Relaxed structures: R-3m LiPb(11-20) on Im-3m W(100)

6 cells of LiPb(11-20) on 11 of W(100), with [1-10-1] along [02-1]; the film is strained by +4.9% and −0.7% in the plane and −2.0% along its normal. The learned potential PET-MAD placed the film on the substrate, for up to three pairs of terminations. DFT then relaxed up to 6 Å on each side of the interface, with the rest of the substrate held and the rest of the film rigid, and the same atoms of each slab alone.

The interface (30 Li, 30 Pb and 88 W atoms), relaxed in r2SCAN+rVV10:
148
Lattice="3.1589 6.3177 0 -12.6354 9.4765 0 0 0 35.84" pbc="T T F"
W -1.573 1.579 6.51
W -4.732 4.738 6.51
W -1.573 4.738 6.51
W 1.586 4.738 6.51
W -7.891 7.897 6.51
W -4.732 7.897 6.51
W -1.573 7.897 6.51
W -11.05 11.056 6.51
W -7.891 11.056 6.51
W -4.732 11.056 6.51
W -7.891 14.214 6.51
W -3.156 3.159 7.905
W 0.002 3.159 7.905
W -6.315 6.318 7.905
W -3.156 6.318 7.905
W 0.002 6.318 7.905
W -12.633 9.477 7.905
W -9.474 9.477 7.905
W -6.315 9.477 7.905
W -3.156 9.477 7.905
W -9.474 12.636 7.905
W -6.315 12.636 7.905
W -1.579 1.579 9.555
W -4.738 4.738 9.555
W -1.579 4.738 9.555
W 1.58 4.738 9.555
W -7.897 7.897 9.555
W -4.738 7.897 9.555
W -1.579 7.897 9.555
W -11.056 11.056 9.555
W -7.897 11.056 9.555
W -4.738 11.056 9.555
W -7.897 14.215 9.555
W 0 0 11.099
W -3.159 3.159 11.099
W 0 3.159 11.099
W -6.318 6.318 11.099
W -3.159 6.318 11.099
W 0 6.318 11.099
W -9.477 9.477 11.099
W -6.318 9.477 11.099
W -3.159 9.477 11.099
W -9.476 12.635 11.099
W -6.318 12.635 11.099
W -1.58 1.581 12.698
W -4.736 4.74 12.697
W -1.58 4.739 12.7
W 1.579 4.739 12.699
W -7.897 7.897 12.692
W -4.737 7.897 12.694
W -1.578 7.899 12.697
W -11.058 11.055 12.694
W -7.897 11.056 12.693
W -4.738 11.056 12.692
W -7.899 14.213 12.695
W 0.002 0.002 14.242
W -6.318 9.476 14.245
W -6.321 12.638 14.25
W -3.162 3.159 14.252
W 0 3.167 14.259
W -6.314 6.314 14.251
W -3.161 6.325 14.256
W 0.001 6.316 14.266
W -9.473 9.472 14.252
W -3.161 9.482 14.255
W -9.473 12.629 14.254
W -7.889 7.885 15.847
W -11.055 11.056 15.845
W -4.749 11.07 15.849
W -1.579 1.582 15.871
W -1.588 4.744 15.873
W 1.592 4.742 15.87
W -4.736 4.751 15.874
W -4.746 7.896 15.86
W -1.582 7.895 15.857
W -7.887 11.053 15.86
W -7.896 14.205 15.864
W -3.165 3.138 17.311
W -12.61 9.49 17.293
W -9.468 9.461 17.334
W -6.318 9.467 17.314
W -3.189 9.495 17.329
W -9.458 12.552 17.347
W 0.024 3.191 17.353
W -6.33 6.291 17.357
W -0.013 6.303 17.388
W -3.166 6.396 17.351
W -6.315 12.683 17.359
Li -1.454 1.654 19.175
Li -4.793 4.789 19.24
Pb -1.776 4.611 19.292
Pb 1.81 4.769 19.274
Li -4.755 7.941 19.299
Pb -7.851 8.028 19.318
Pb -1.632 8.144 19.321
Pb -11.07 10.878 19.304
Pb -4.803 10.941 19.292
Li -7.88 11.009 19.257
Li -7.864 14.171 19.303
Li 0.079 6.423 20.404
Li -8.145 6.282 21.936
Pb -9.659 8.972 21.931
Li -6.513 9.413 21.903
Li -3.433 4.071 21.987
Pb -4.984 6.682 21.981
Pb -3.388 9.922 21.972
Pb -8.091 12.152 21.984
Li -9.732 14.727 21.998
Li -1.951 7.299 22.123
Li -11.209 11.545 22.101
Pb -0.277 4.502 22.191
Pb -1.69 1.567 22.257
Li -0.84 3.018 24.509
Li -5.578 5.124 24.509
Pb -2.419 5.65 24.509
Li 0.74 6.177 24.509
Pb -7.157 7.756 24.509
Li -3.998 8.283 24.509
Pb -0.84 8.809 24.509
Pb -11.896 9.862 24.509
Li -8.737 10.389 24.509
Pb -5.578 10.915 24.509
Pb -10.316 13.021 24.509
Li -7.157 13.547 24.509
Li -3.213 4.077 26.905
Li -7.951 6.183 26.905
Li -1.634 7.236 26.905
Li -6.372 9.342 26.905
Li -11.11 11.447 26.905
Li -9.531 14.606 26.905
Pb -1.638 1.442 26.997
Pb -0.059 4.601 26.997
Pb -4.797 6.707 26.997
Pb -9.536 8.812 26.997
Pb -3.218 9.865 26.997
Pb -7.956 11.971 26.997
Li -0.843 3.022 29.41
Li -5.581 5.127 29.41
Pb -2.424 5.655 29.405
Li 0.737 6.18 29.41
Pb -7.163 7.761 29.405
Li -4.001 8.286 29.41
Pb -0.845 8.814 29.405
Pb -11.901 9.867 29.405
Li -8.74 10.392 29.41
Pb -5.583 10.92 29.405
Pb -10.321 13.025 29.405
Li -7.16 13.551 29.41

The strained slab of R-3m LiPb(11-20) alone (30 Li and 30 Pb atoms), relaxed in r2SCAN+rVV10:
60
Lattice="3.1589 6.3177 0 -12.6354 9.4765 0 0 0 23.04" pbc="T T F"
Li -0.976 3.067 6.621
Li -5.703 5.184 6.636
Pb -2.537 5.68 6.589
Li 0.619 6.234 6.637
Pb -7.255 7.817 6.589
Li -4.125 8.338 6.619
Pb -0.939 8.867 6.588
Pb -12.017 9.89 6.59
Li -8.864 10.448 6.638
Pb -5.697 10.945 6.589
Pb -10.417 13.079 6.59
Li -7.283 13.605 6.621
Pb -1.457 1.364 9.032
Pb 0.12 4.51 9.031
Pb -4.613 6.63 9.029
Pb -9.351 8.723 9.033
Pb -3.034 9.776 9.031
Pb -7.771 11.896 9.03
Li -2.974 3.97 9.084
Li -7.685 6.067 9.073
Li -1.375 7.12 9.074
Li -6.128 9.237 9.083
Li -10.846 11.331 9.074
Li -9.29 14.5 9.084
Li -0.915 3.053 11.539
Li -5.654 5.159 11.539
Pb -2.495 5.685 11.539
Li 0.664 6.212 11.539
Pb -7.233 7.791 11.539
Li -4.074 8.318 11.539
Pb -0.915 8.844 11.539
Pb -11.971 9.897 11.539
Li -8.813 10.424 11.539
Pb -5.654 10.95 11.539
Pb -10.392 13.056 11.539
Li -7.233 13.582 11.539
Li -3.289 4.112 13.935
Li -8.027 6.218 13.935
Li -1.709 7.271 13.935
Li -6.448 9.377 13.935
Li -11.186 11.482 13.935
Li -9.607 14.641 13.935
Pb -1.714 1.477 14.027
Pb -0.135 4.636 14.027
Pb -4.873 6.742 14.027
Pb -9.611 8.848 14.027
Pb -3.294 9.9 14.027
Pb -8.032 12.006 14.027
Li -0.918 3.057 16.44
Li -5.657 5.162 16.44
Pb -2.5 5.69 16.435
Li 0.661 6.215 16.44
Pb -7.238 7.796 16.435
Li -4.077 8.321 16.44
Pb -0.921 8.849 16.435
Pb -11.977 9.902 16.435
Li -8.816 10.427 16.44
Pb -5.659 10.955 16.435
Pb -10.397 13.061 16.435
Li -7.236 13.586 16.44
